Relaxed structures from a DFT study of the reaction O-SiMe3* + TiCl4 → O-TiCl3* + SiMe3Cl (inhibitor's displacement; following O-H* + SiMe3(NMe2) → O-SiMe3* + HNMe2; the grafted Si is bonded to one O of the surface) on hydroxylated α-Al2O3(0001), with 15.3 bridging OH per nm²

They can include metastable forms and reference structures, such as a clean host or a free molecule. Learned potentials proposed many of the starting structures, and made any amorphous part.

A slab (Al49C3Cl4H29O84SiTi), relaxed in r2SCAN+rVV10 with the first 35 atoms held:
171
Lattice="12.5758 0 0 -6.2879 10.891 0 0 0 25" pbc="T T F"
Al 0.001 0 6
Al 8.085 1.556 6
Al 3.594 3.112 6
Al -0.897 4.668 6
Al 7.187 6.224 6
Al 2.696 7.78 6
Al -1.796 9.335 6
O 11.002 0.59 6.137
O 1.299 1.069 6.137
O 3.871 1.453 6.137
O 6.511 2.146 6.137
O 9.383 2.625 6.137
O -0.621 3.009 6.137
O 2.019 3.702 6.137
O 4.892 4.181 6.137
O 7.464 4.565 6.137
O -2.472 5.258 6.137
O 0.401 5.737 6.137
O 2.972 6.121 6.137
O 5.612 6.814 6.137
O -4.091 7.293 6.137
O -1.519 7.677 6.137
O 1.121 8.369 6.137
O 3.994 8.848 6.137
O 6.565 9.233 6.137
O -3.37 9.925 6.137
O -0.498 10.404 6.137
O 2.074 10.788 6.137
Al 5.39 1.038 7.002
Al 0.899 2.594 7.002
Al 8.984 4.149 7.002
Al 4.492 5.705 7.002
Al 0.001 7.261 7.002
Al -4.49 8.817 7.002
Al 3.594 10.373 7.002
Al 2.696 0.519 7.279
Al 10.78 2.075 7.28
Al 6.289 3.631 7.281
Al 1.797 5.188 7.283
Al -2.694 6.742 7.281
Al 5.39 8.298 7.283
Al 0.899 9.854 7.281
O 4.276 0.065 8.277
O 6.789 0.561 8.277
O 9.599 0.934 8.279
O -0.215 1.622 8.277
O 2.298 2.115 8.275
O 5.108 2.488 8.279
O 7.869 3.178 8.281
O 10.38 3.671 8.276
O 0.617 4.048 8.28
O 3.376 4.737 8.285
O 5.89 5.225 8.274
O 8.699 5.6 8.279
O -1.112 6.287 8.283
O 1.4 6.783 8.286
O 4.202 7.153 8.289
O 6.97 7.845 8.277
O -3.091 8.338 8.275
O -0.28 8.711 8.28
O 2.475 9.401 8.283
O 4.992 9.894 8.276
O -4.774 10.268 8.277
Al 0.002 0 9.148
Al 3.595 3.11 9.148
Al -0.897 4.663 9.149
Al 7.183 6.221 9.147
Al -1.793 9.334 9.145
Al 8.088 1.555 9.151
Al 2.692 7.784 9.166
Al 5.392 1.039 9.61
Al 0.899 2.595 9.61
Al 8.98 4.151 9.61
Al 4.482 5.706 9.619
Al 0 7.259 9.615
Al -4.493 8.817 9.607
Al 3.591 10.372 9.611
O -0.627 3.234 10.447
O 8.36 0.121 10.46
O 11.189 0.478 10.461
O 1.114 0.965 10.465
O 3.872 1.671 10.459
O 6.7 2.037 10.471
O 9.195 2.524 10.47
O 2.212 3.583 10.46
O 4.709 4.074 10.463
O 7.464 4.784 10.467
O -2.285 5.147 10.466
O 0.225 5.643 10.488
O 2.95 6.337 10.501
O 5.803 6.7 10.452
O 8.298 7.188 10.459
O -1.524 7.897 10.458
O 1.304 8.245 10.49
O 3.8 8.741 10.46
O 6.565 9.458 10.457
O -3.187 9.812 10.462
O -0.682 10.299 10.456
Al 2.696 0.514 11.385
Al 10.785 2.076 11.378
Al 6.29 3.629 11.39
Al 1.808 5.167 11.418
Al -2.7 6.741 11.381
Al 5.392 8.302 11.37
Al 0.904 9.853 11.383
Al 12.555 0.02 11.721
Al 8.067 1.574 11.725
Al 3.581 3.116 11.712
Al -0.916 4.692 11.716
Al 7.162 6.246 11.716
Al -1.819 9.355 11.708
Al 2.671 7.781 11.76
O 0.633 4.199 12.514
O 4.254 7.325 12.51
O -0.278 8.88 12.548
O 6.937 0.441 12.601
H 4.826 0.597 12.642
O 9.615 1.1 12.551
O -0.419 1.545 12.622
O 2.453 1.994 12.612
H 0.34 2.153 12.629
O 5.122 2.648 12.559
O -2.034 3.558 12.604
O 3.18 4.626 12.624
O 6.036 5.113 12.602
H 3.923 5.252 12.64
O 8.703 5.771 12.561
O -1.321 6.214 12.63
H -0.598 6.863 12.619
O 6.767 7.768 12.619
O -2.944 8.225 12.601
H 7.523 8.379 12.644
O 2.283 9.326 12.627
O 5.139 9.784 12.6
H 3.045 9.932 12.637
O -4.767 10.433 12.563
O -2.215 10.872 12.623
O 7.67 3.093 12.659
H 8.424 3.71 12.655
O 1.626 6.681 12.819
H 7.309 0.171 13.443
H 2.857 1.703 13.433
H -1.647 3.26 13.43
H 0.832 4.316 13.44
H 6.398 4.843 13.449
H 4.476 7.432 13.432
H -2.563 7.948 13.438
H 5.511 9.481 13.431
H 9.798 1.3 13.469
H 5.273 2.903 13.469
H 8.856 6.039 13.466
H -0.154 9.164 13.453
H -4.601 10.685 13.471
Si 1.655 6.661 14.469
H 4.06 6.019 14.86
H 1.101 9.048 14.926
H -0.186 5.012 14.98
H 1.409 4.213 15.144
H -0.364 8.03 15.095
H 3.799 7.752 15.201
C 0.858 5.151 15.272
C 3.359 6.752 15.262
C 0.715 8.083 15.262
Cl 9.332 4.436 15.548
Cl 8.317 0.976 15.683
Cl 5.793 3.641 15.736
Ti 7.832 3.028 16.245
H 0.859 5.355 16.347
H 3.239 6.537 16.328
H 0.872 8.031 16.344
Cl 7.921 3.075 18.412

A slab (Al49C3Cl4H29O84SiTi), relaxed in r2SCAN+rVV10 with the first 35 atoms held:
171
Lattice="12.5758 0 0 -6.2879 10.891 0 0 0 25" pbc="T T F"
Al 0.001 0 6
Al 8.085 1.556 6
Al 3.594 3.112 6
Al -0.897 4.668 6
Al 7.187 6.224 6
Al 2.696 7.78 6
Al -1.796 9.335 6
O 11.002 0.59 6.137
O 1.299 1.069 6.137
O 3.871 1.453 6.137
O 6.511 2.146 6.137
O 9.383 2.625 6.137
O -0.621 3.009 6.137
O 2.019 3.702 6.137
O 4.892 4.181 6.137
O 7.464 4.565 6.137
O -2.472 5.258 6.137
O 0.401 5.737 6.137
O 2.972 6.121 6.137
O 5.612 6.814 6.137
O -4.091 7.293 6.137
O -1.519 7.677 6.137
O 1.121 8.369 6.137
O 3.994 8.848 6.137
O 6.565 9.233 6.137
O -3.37 9.925 6.137
O -0.498 10.404 6.137
O 2.074 10.788 6.137
Al 5.39 1.038 7.002
Al 0.899 2.594 7.002
Al 8.984 4.149 7.002
Al 4.492 5.705 7.002
Al 0.001 7.261 7.002
Al -4.49 8.817 7.002
Al 3.594 10.373 7.002
Al 2.696 0.519 7.279
Al 10.78 2.074 7.28
Al 6.289 3.631 7.28
Al 1.798 5.188 7.283
Al -2.694 6.742 7.281
Al 5.389 8.298 7.282
Al 0.899 9.854 7.281
O 4.276 0.065 8.276
O 6.79 0.561 8.278
O 9.599 0.933 8.279
O -0.215 1.622 8.278
O 2.298 2.115 8.275
O 5.107 2.488 8.278
O 7.869 3.177 8.281
O 10.381 3.671 8.276
O 0.617 4.048 8.279
O 3.375 4.737 8.285
O 5.89 5.225 8.273
O 8.699 5.6 8.279
O -1.111 6.287 8.283
O 1.4 6.784 8.285
O 4.201 7.153 8.289
O 6.971 7.845 8.276
O -3.091 8.338 8.275
O -0.28 8.711 8.279
O 2.475 9.401 8.283
O 4.992 9.894 8.277
O -4.774 10.268 8.277
Al 0.002 0.001 9.149
Al 3.595 3.111 9.148
Al -0.897 4.663 9.149
Al 7.184 6.221 9.145
Al -1.793 9.335 9.144
Al 8.087 1.555 9.151
Al 2.692 7.784 9.166
Al 5.391 1.039 9.609
Al 0.9 2.596 9.611
Al 8.981 4.15 9.61
Al 4.481 5.706 9.618
Al 0.001 7.259 9.616
Al -4.493 8.818 9.607
Al 3.591 10.372 9.611
O -0.626 3.234 10.449
O 5.804 6.701 10.449
O 8.36 0.12 10.461
O 11.189 0.478 10.462
O 1.114 0.966 10.465
O 3.871 1.672 10.459
O 6.7 2.037 10.471
O 9.195 2.523 10.469
O 2.211 3.585 10.463
O 4.711 4.074 10.459
O 7.465 4.783 10.466
O -2.285 5.147 10.464
O 0.226 5.643 10.489
O 2.95 6.339 10.5
O 8.298 7.187 10.459
O -1.525 7.897 10.457
O 1.304 8.247 10.489
O 3.8 8.742 10.462
O 6.566 9.458 10.457
O -3.187 9.814 10.461
O -0.683 10.299 10.455
Al 2.696 0.516 11.385
Al 10.785 2.076 11.379
Al 6.292 3.63 11.388
Al 1.809 5.169 11.421
Al -2.7 6.741 11.38
Al 5.393 8.301 11.369
Al 0.902 9.852 11.382
Al 12.554 0.02 11.722
Al 8.067 1.574 11.725
Al 3.583 3.119 11.712
Al -0.916 4.692 11.716
Al 7.162 6.246 11.714
Al -1.82 9.356 11.707
Al 2.673 7.782 11.759
O 0.629 4.205 12.523
O 4.256 7.319 12.507
O -0.279 8.879 12.543
O 6.936 0.44 12.599
H 4.827 0.596 12.642
O 9.615 1.099 12.553
O -0.419 1.545 12.623
O 2.455 1.998 12.614
H 0.339 2.153 12.634
O 5.124 2.647 12.557
O -2.036 3.558 12.601
O 3.189 4.632 12.62
O 6.035 5.114 12.595
H 3.931 5.258 12.637
O 8.703 5.769 12.56
O -1.322 6.215 12.627
H -0.6 6.864 12.613
O 6.769 7.768 12.619
O -2.948 8.227 12.597
H 7.525 8.378 12.643
O 2.276 9.322 12.637
O 5.14 9.782 12.603
O -4.767 10.436 12.564
O -2.215 10.873 12.622
O 7.673 3.093 12.66
H 8.426 3.711 12.653
H 3.036 9.93 12.65
O 1.627 6.682 12.82
H 7.311 0.162 13.438
H 2.862 1.705 13.433
H -1.649 3.262 13.428
H 6.388 4.847 13.447
H 4.473 7.448 13.427
H -2.578 7.959 13.442
H 5.52 9.477 13.431
H 9.799 1.3 13.47
H 5.276 2.902 13.467
H 0.823 4.329 13.45
H 8.862 6.031 13.466
H -0.153 9.152 13.451
H -4.603 10.689 13.472
Si 1.639 6.68 14.47
H -0.65 7.633 14.886
H 1.935 4.211 14.955
H 3.544 8.228 14.978
H 4.082 6.523 15.084
H 0.614 8.873 15.144
H 0.228 4.695 15.198
C 1.272 5.016 15.283
C 3.255 7.215 15.27
C 0.361 7.814 15.255
Cl 9.397 4.409 15.552
Cl 8.29 0.967 15.673
Cl 5.828 3.694 15.712
Ti 7.853 3.034 16.223
H 0.356 7.61 16.33
H 1.454 5.16 16.353
H 3.095 7.23 16.352
Cl 7.928 3.079 18.389

A slab (Al49C3Cl4H29O84SiTi), relaxed in r2SCAN+rVV10 with the first 35 atoms held:
171
Lattice="12.5758 0 0 -6.2879 10.891 0 0 0 25" pbc="T T F"
Al 0.001 0 6
Al 8.085 1.556 6
Al 3.594 3.112 6
Al -0.897 4.668 6
Al 7.187 6.224 6
Al 2.696 7.78 6
Al -1.796 9.335 6
O 11.002 0.59 6.137
O 1.299 1.069 6.137
O 3.871 1.453 6.137
O 6.511 2.146 6.137
O 9.383 2.625 6.137
O -0.621 3.009 6.137
O 2.019 3.702 6.137
O 4.892 4.181 6.137
O 7.464 4.565 6.137
O -2.472 5.258 6.137
O 0.401 5.737 6.137
O 2.972 6.121 6.137
O 5.612 6.814 6.137
O -4.091 7.293 6.137
O -1.519 7.677 6.137
O 1.121 8.369 6.137
O 3.994 8.848 6.137
O 6.565 9.233 6.137
O -3.37 9.925 6.137
O -0.498 10.404 6.137
O 2.074 10.788 6.137
Al 5.39 1.038 7.002
Al 0.899 2.594 7.002
Al 8.984 4.149 7.002
Al 4.492 5.705 7.002
Al 0.001 7.261 7.002
Al -4.49 8.817 7.002
Al 3.594 10.373 7.002
Al 2.695 0.519 7.279
Al 10.78 2.075 7.28
Al 6.289 3.631 7.28
Al 1.798 5.188 7.283
Al -2.694 6.742 7.281
Al 5.39 8.298 7.282
Al 0.899 9.854 7.28
O 4.276 0.065 8.277
O 6.79 0.56 8.277
O 9.598 0.933 8.279
O -0.215 1.622 8.278
O 2.298 2.115 8.275
O 5.107 2.489 8.277
O 7.869 3.177 8.281
O 10.381 3.672 8.276
O 0.616 4.048 8.28
O 3.376 4.737 8.284
O 5.89 5.225 8.274
O 8.7 5.6 8.279
O -1.111 6.287 8.283
O 1.4 6.784 8.285
O 4.202 7.153 8.289
O 6.971 7.845 8.278
O -3.091 8.338 8.275
O -0.28 8.711 8.28
O 2.475 9.401 8.283
O 4.992 9.894 8.277
O -4.774 10.268 8.277
Al 0.002 0.001 9.149
Al 3.594 3.111 9.147
Al -0.896 4.664 9.15
Al 7.185 6.22 9.148
Al -1.793 9.334 9.145
Al 8.087 1.555 9.151
Al 2.692 7.783 9.165
Al 5.391 1.038 9.608
Al 0.899 2.597 9.611
Al 8.982 4.15 9.61
Al 4.483 5.706 9.617
Al 0.001 7.26 9.616
Al -4.492 8.817 9.607
Al 3.591 10.373 9.611
O 8.361 0.12 10.465
O 11.187 0.478 10.466
O 1.111 0.965 10.462
O 3.872 1.673 10.458
O 6.698 2.032 10.466
O 9.198 2.521 10.466
O -0.628 3.234 10.45
O 2.214 3.587 10.459
O 4.712 4.075 10.463
O 7.466 4.787 10.464
O -2.285 5.148 10.467
O 0.226 5.644 10.489
O 2.951 6.338 10.499
O 5.805 6.698 10.453
O 8.3 7.188 10.463
O -1.524 7.899 10.459
O 1.304 8.246 10.492
O 3.8 8.742 10.459
O 6.566 9.458 10.456
O -3.187 9.815 10.46
O -0.682 10.3 10.458
Al 2.693 0.517 11.38
Al 10.784 2.076 11.382
Al 6.295 3.628 11.383
Al 1.809 5.168 11.417
Al -2.699 6.743 11.383
Al 5.395 8.302 11.365
Al 0.904 9.852 11.386
Al 12.553 0.019 11.724
Al 8.066 1.575 11.723
Al 3.585 3.119 11.711
Al -0.918 4.694 11.717
Al 7.163 6.244 11.721
Al -1.821 9.359 11.707
Al 2.676 7.781 11.756
O 0.63 4.204 12.514
O 4.26 7.318 12.501
O -0.281 8.883 12.549
O 6.942 0.44 12.611
H 4.82 0.605 12.642
O 9.61 1.104 12.566
O -0.418 1.546 12.624
O 2.44 2.004 12.592
H 0.343 2.151 12.626
O 5.123 2.644 12.56
O 7.667 3.097 12.629
O -2.035 3.562 12.612
H 8.422 3.709 12.648
O 3.184 4.628 12.625
O 6.046 5.107 12.619
H 3.927 5.255 12.647
O 8.707 5.768 12.566
O -1.32 6.218 12.63
H -0.598 6.867 12.617
O 6.769 7.77 12.619
O -2.946 8.229 12.601
H 7.526 8.38 12.642
O 2.283 9.321 12.635
O 5.139 9.78 12.601
H 3.043 9.927 12.647
O -4.766 10.437 12.563
O -2.22 10.879 12.62
O 1.632 6.68 12.817
H 7.334 0.161 13.443
H 2.796 1.71 13.433
H -1.638 3.265 13.434
H 0.831 4.309 13.442
H 6.466 4.804 13.428
H 4.487 7.447 13.418
H -2.569 7.958 13.441
H 5.518 9.471 13.427
H 9.78 1.348 13.475
H 5.279 2.924 13.462
H 8.879 6.021 13.472
H -0.162 9.174 13.453
H -4.59 10.674 13.473
Si 1.673 6.664 14.465
H 4.132 6.305 14.937
H 1.677 4.185 15.021
H -0.477 7.868 14.993
H 0.934 8.968 15.022
H 0.022 4.864 15.11
H 3.677 8.028 15.082
C 1.084 5.067 15.278
C 3.349 6.998 15.252
C 0.578 7.964 15.261
Cl 5.324 0.135 15.82
Cl 1.948 1.215 15.897
Cl 4.575 3.589 15.856
H 3.235 6.882 16.334
H 0.646 7.852 16.348
H 1.205 5.214 16.356
Ti 3.973 1.633 16.594
Cl 4.023 1.622 18.765

A slab (Al49C3Cl4H29O84SiTi), relaxed in r2SCAN+rVV10 with the first 35 atoms held:
171
Lattice="12.5758 0 0 -6.2879 10.891 0 0 0 25" pbc="T T F"
Al 0.001 0 6
Al 8.085 1.556 6
Al 3.594 3.112 6
Al -0.897 4.668 6
Al 7.187 6.224 6
Al 2.696 7.78 6
Al -1.796 9.335 6
O 11.002 0.59 6.137
O 1.299 1.069 6.137
O 3.871 1.453 6.137
O 6.511 2.146 6.137
O 9.383 2.625 6.137
O -0.621 3.009 6.137
O 2.019 3.702 6.137
O 4.892 4.181 6.137
O 7.464 4.565 6.137
O -2.472 5.258 6.137
O 0.401 5.737 6.137
O 2.972 6.121 6.137
O 5.612 6.814 6.137
O -4.091 7.293 6.137
O -1.519 7.677 6.137
O 1.121 8.369 6.137
O 3.994 8.848 6.137
O 6.565 9.233 6.137
O -3.37 9.925 6.137
O -0.498 10.404 6.137
O 2.074 10.788 6.137
Al 5.39 1.038 7.002
Al 0.899 2.594 7.002
Al 8.984 4.149 7.002
Al 4.492 5.705 7.002
Al 0.001 7.261 7.002
Al -4.49 8.817 7.002
Al 3.594 10.373 7.002
Al 2.696 0.519 7.279
Al 10.78 2.075 7.28
Al 6.289 3.631 7.281
Al 1.798 5.188 7.283
Al -2.694 6.742 7.281
Al 5.39 8.298 7.282
Al 0.899 9.854 7.281
O 4.276 0.065 8.276
O 6.79 0.561 8.277
O 9.598 0.934 8.279
O -0.214 1.622 8.277
O 2.298 2.115 8.275
O 5.107 2.489 8.279
O 7.869 3.177 8.281
O 10.381 3.671 8.276
O 0.617 4.048 8.279
O 3.376 4.736 8.285
O 5.89 5.225 8.274
O 8.699 5.6 8.279
O -1.111 6.286 8.283
O 1.4 6.783 8.285
O 4.202 7.153 8.289
O 6.97 7.845 8.277
O -3.091 8.338 8.275
O -0.28 8.711 8.28
O 2.475 9.401 8.282
O 4.992 9.894 8.276
O -4.774 10.268 8.277
Al 0.002 0 9.148
Al 3.595 3.111 9.148
Al -0.896 4.663 9.149
Al 7.184 6.221 9.146
Al -1.793 9.334 9.144
Al 8.088 1.555 9.151
Al 2.692 7.784 9.166
Al 5.392 1.039 9.61
Al 0.9 2.596 9.61
Al 8.981 4.151 9.61
Al 4.482 5.706 9.618
Al 0.001 7.259 9.616
Al -4.493 8.817 9.606
Al 3.591 10.372 9.611
O -0.627 3.234 10.447
O 8.36 0.12 10.461
O 11.189 0.478 10.461
O 1.114 0.966 10.465
O 3.871 1.671 10.459
O 6.7 2.036 10.472
O 9.195 2.523 10.469
O 2.212 3.584 10.462
O 4.71 4.074 10.462
O 7.464 4.783 10.467
O -2.285 5.147 10.466
O 0.225 5.643 10.489
O 2.95 6.338 10.501
O 5.804 6.7 10.45
O 8.298 7.188 10.459
O -1.524 7.897 10.458
O 1.304 8.246 10.49
O 3.8 8.742 10.46
O 6.566 9.458 10.456
O -3.187 9.813 10.462
O -0.682 10.299 10.456
Al 2.696 0.515 11.384
Al 10.785 2.076 11.378
Al 6.29 3.629 11.39
Al 1.808 5.168 11.419
Al -2.699 6.741 11.381
Al 5.393 8.302 11.368
Al 0.903 9.852 11.383
Al 12.555 0.02 11.721
Al 8.068 1.574 11.725
Al 3.582 3.117 11.713
Al -0.916 4.693 11.716
Al 7.162 6.246 11.715
Al -1.82 9.355 11.707
Al 2.672 7.781 11.76
O 0.632 4.2 12.515
O 4.256 7.323 12.506
O -0.279 8.88 12.545
O 6.938 0.44 12.601
H 4.826 0.597 12.642
O 9.617 1.098 12.55
O -0.418 1.545 12.621
O 2.453 1.995 12.613
H 0.34 2.153 12.63
O 5.123 2.647 12.558
O -2.034 3.558 12.603
O 3.182 4.627 12.625
O 6.036 5.114 12.601
H 3.925 5.254 12.642
O 8.703 5.771 12.561
O -1.321 6.214 12.631
H -0.598 6.863 12.619
O 6.768 7.768 12.619
O -2.945 8.225 12.6
H 7.524 8.38 12.644
O 2.281 9.323 12.633
O 5.139 9.783 12.601
H 3.042 9.929 12.644
O -4.767 10.434 12.563
O -2.215 10.873 12.622
O 7.671 3.092 12.661
H 8.425 3.709 12.658
O 1.627 6.681 12.82
H 7.314 0.164 13.441
H 2.86 1.702 13.432
H -1.646 3.259 13.429
H 0.83 4.317 13.442
H 6.4 4.844 13.448
H 4.48 7.437 13.426
H -2.565 7.95 13.438
H 5.516 9.478 13.429
H 9.802 1.299 13.467
H 5.273 2.905 13.468
H 8.856 6.042 13.466
H -0.157 9.163 13.451
H -4.602 10.687 13.471
Si 1.655 6.667 14.469
H 4.085 6.164 14.92
H -0.067 4.907 15.05
H -0.452 7.921 15.033
H 0.968 9.011 14.991
H 1.579 4.2 15.09
H 3.737 7.905 15.134
C 0.985 5.1 15.28
C 3.346 6.891 15.264
C 0.612 8.014 15.263
Cl 9.324 4.428 15.552
Cl 8.293 0.973 15.686
Cl 5.781 3.656 15.734
Ti 7.816 3.028 16.246
H 3.226 6.743 16.342
H 0.714 7.925 16.348
H 1.038 5.277 16.358
Cl 7.901 3.076 18.413

A slab (Al49Cl3H20O84Ti), relaxed in r2SCAN+rVV10 with the first 35 atoms held:
157
Lattice="12.5758 0 0 -6.2879 10.891 0 0 0 25" pbc="T T F"
Al 0.001 0 6
Al 8.085 1.556 6
Al 3.594 3.112 6
Al -0.897 4.668 6
Al 7.187 6.224 6
Al 2.696 7.78 6
Al -1.796 9.335 6
O 11.002 0.59 6.137
O 1.299 1.069 6.137
O 3.871 1.453 6.137
O 6.511 2.146 6.137
O 9.383 2.625 6.137
O -0.621 3.009 6.137
O 2.019 3.702 6.137
O 4.892 4.181 6.137
O 7.464 4.565 6.137
O -2.472 5.258 6.137
O 0.401 5.737 6.137
O 2.972 6.121 6.137
O 5.612 6.814 6.137
O -4.091 7.293 6.137
O -1.519 7.677 6.137
O 1.121 8.369 6.137
O 3.994 8.848 6.137
O 6.565 9.233 6.137
O -3.37 9.925 6.137
O -0.498 10.404 6.137
O 2.074 10.788 6.137
Al 5.39 1.038 7.002
Al 0.899 2.594 7.002
Al 8.984 4.149 7.002
Al 4.492 5.705 7.002
Al 0.001 7.261 7.002
Al -4.49 8.817 7.002
Al 3.594 10.373 7.002
Al 2.695 0.52 7.282
Al 10.781 2.075 7.282
Al 6.289 3.631 7.282
Al 1.797 5.184 7.282
Al -2.696 6.741 7.281
Al 5.394 8.299 7.28
Al 0.897 9.857 7.278
O 4.278 0.065 8.283
O 6.789 0.555 8.281
O 9.599 0.932 8.279
O -0.215 1.622 8.283
O 2.298 2.116 8.277
O 5.105 2.488 8.277
O 7.871 3.176 8.278
O 10.384 3.667 8.276
O 0.613 4.048 8.281
O 3.374 4.735 8.285
O 5.888 5.225 8.274
O 8.698 5.599 8.275
O -1.112 6.292 8.285
O 1.397 6.79 8.28
O 4.205 7.155 8.278
O 6.971 7.845 8.277
O -3.089 8.335 8.278
O -0.283 8.713 8.283
O 2.476 9.403 8.275
O 4.993 9.896 8.279
O -4.773 10.267 8.278
Al 2.696 7.787 9.122
Al -1.799 9.334 9.146
Al 0.008 0 9.159
Al 8.087 1.557 9.152
Al 3.594 3.108 9.157
Al -0.901 4.665 9.153
Al 7.186 6.219 9.151
Al 5.387 1.044 9.615
Al 0.895 2.589 9.616
Al 8.978 4.144 9.614
Al 4.49 5.701 9.614
Al -0.002 7.264 9.614
Al -4.496 8.815 9.612
Al 3.606 10.382 9.608
O 3.807 8.743 10.449
O 8.375 0.113 10.46
O 11.193 0.479 10.471
O 1.117 0.959 10.467
O 3.869 1.676 10.465
O 6.701 2.035 10.456
O 9.205 2.513 10.468
O -0.613 3.237 10.477
O 2.195 3.588 10.47
O 4.702 4.073 10.463
O 7.458 4.784 10.458
O -2.288 5.139 10.452
O 0.221 5.648 10.478
O 2.936 6.342 10.459
O 5.799 6.702 10.45
O 8.3 7.184 10.458
O -1.509 7.901 10.484
O 1.295 8.28 10.492
O 6.565 9.456 10.462
O -3.182 9.808 10.462
O -0.683 10.286 10.474
Al 2.699 0.518 11.398
Al 10.789 2.066 11.411
Al 6.288 3.626 11.397
Al 1.787 5.17 11.393
Al -2.713 6.727 11.385
Al 5.413 8.297 11.399
Al 0.904 9.893 11.351
Al 12.558 0.013 11.739
Al 8.077 1.586 11.729
Al 3.569 3.148 11.734
Al -0.927 4.677 11.725
Al 7.155 6.236 11.725
Al 2.732 7.774 11.653
Al -1.827 9.332 11.71
O 6.945 0.439 12.545
O 4.246 7.308 12.496
H 4.814 0.62 12.626
O 9.605 1.083 12.576
O -0.414 1.538 12.631
O 2.44 2.007 12.599
O 5.105 2.657 12.568
O 7.655 3.095 12.624
O -2.046 3.545 12.606
O 0.62 4.322 12.61
O 3.144 4.689 12.594
O 6.022 5.11 12.592
O 8.692 5.755 12.558
O -1.382 6.185 12.594
O 6.775 7.763 12.614
O -2.941 8.22 12.609
O 5.126 9.775 12.598
O -4.757 10.433 12.564
O -2.199 10.863 12.613
H 0.348 2.138 12.679
H 8.395 3.724 12.666
H 3.881 5.318 12.663
H -0.643 6.79 12.695
H 7.534 8.369 12.653
O 2.272 9.263 12.663
O 1.563 6.856 12.762
O -0.27 8.926 12.756
H 2.987 9.911 12.827
H 7.127 0.248 13.481
H 9.746 1.312 13.496
H 2.755 1.77 13.474
H 5.291 2.861 13.485
H -1.697 3.305 13.468
H 0.769 4.672 13.493
H 6.344 4.868 13.463
H 8.884 5.97 13.471
H 4.321 7.418 13.45
H -2.595 7.958 13.466
H 5.419 9.493 13.468
H -0.415 9.581 13.467
H -4.581 10.619 13.486
Ti 1.285 7.989 14.114
Cl -0.141 6.775 15.347
Cl 3.174 7.712 15.34
Cl 0.767 10.047 15.294
